Relaxed point defects in CdAl3GaSb4Se (R3m)

Each is one defect in a periodic cell, named by the atoms that it adds and removes. Nearby atoms may have rearranged, and its site needn't be the most stable one. Unless it was free, the lattice is the bulk crystal's, which may come from another functional.

One Se vacancy (Al21Cd7Ga7Sb28Se6), relaxed in r2SCAN+rVV10:
69
Lattice="8.6776 7.515 0 -10.847 3.7575 0 -8.6776 -10.0201 17.7324" pbc="T T T"
Cd -6.508 3.819 0.029
Cd -4.434 7.492 0.046
Cd 0.069 7.479 0.031
Cd 4.266 7.461 0.027
Cd 1.538 3.392 0.448
Se -4.36 2.481 1.025
Se 2.146 6.12 1.02
Se -6.639 6.303 1.019
Se -2.176 6.31 1.043
Se 6.483 6.259 1.032
Se -8.636 2.489 1.051
Ga 0.209 2.63 2.815
Ga -2.126 -1.19 3.489
Ga -4.246 2.514 3.478
Ga -8.629 2.567 3.51
Ga -6.475 6.264 3.453
Ga -2.099 6.269 3.501
Ga 2.177 6.291 3.455
Sb -1.941 1.379 4.118
Sb -10.806 1.275 4.318
Sb -6.449 1.283 4.299
Sb 2.139 1.343 4.253
Sb 0.054 4.947 4.259
Sb -4.296 5.033 4.306
Sb 4.374 5.04 4.294
Al -2.076 1.307 6.844
Al 2.177 1.288 6.937
Al 0.033 5.005 6.946
Al -4.306 -2.483 6.966
Al -10.827 1.261 6.995
Al -6.473 1.269 6.973
Al -4.313 5.024 6.982
Sb -4.257 0.047 7.794
Sb -6.502 3.783 7.848
Sb -13.005 0.008 7.898
Sb -8.646 0.003 7.853
Sb 0.024 0.022 7.855
Sb -2.135 3.767 7.859
Sb 2.202 3.777 7.873
Al -10.827 -3.767 10.546
Al -8.67 0.008 10.539
Al -4.312 0.017 10.489
Al 0.006 0.009 10.538
Al -6.515 3.773 10.533
Al -6.496 -3.758 10.552
Al -13.044 -0.019 10.585
Sb -10.843 -1.255 11.429
Sb -2.169 -1.251 11.428
Sb -6.487 -1.238 11.405
Sb -8.677 2.517 11.448
Sb -4.338 2.512 11.414
Sb -8.659 -5.014 11.465
Sb -4.371 -5.03 11.525
Al -13.04 -5.013 14.096
Al -10.865 -1.277 14.106
Al -2.217 -1.282 14.107
Al -6.524 -1.249 14.089
Al -8.672 2.558 14.139
Al -4.433 -5.074 14.24
Al -8.628 -5.031 14.153
Sb -10.844 -6.276 14.943
Sb -10.854 1.259 14.939
Sb -13.036 -2.519 15.011
Sb -8.687 -2.508 14.994
Sb -4.381 -2.526 15
Sb -6.522 1.248 14.992
Sb -6.593 -6.315 15.295
Cd -11.11 -6.094 17.661
Cd -10.83 0.926 17.653
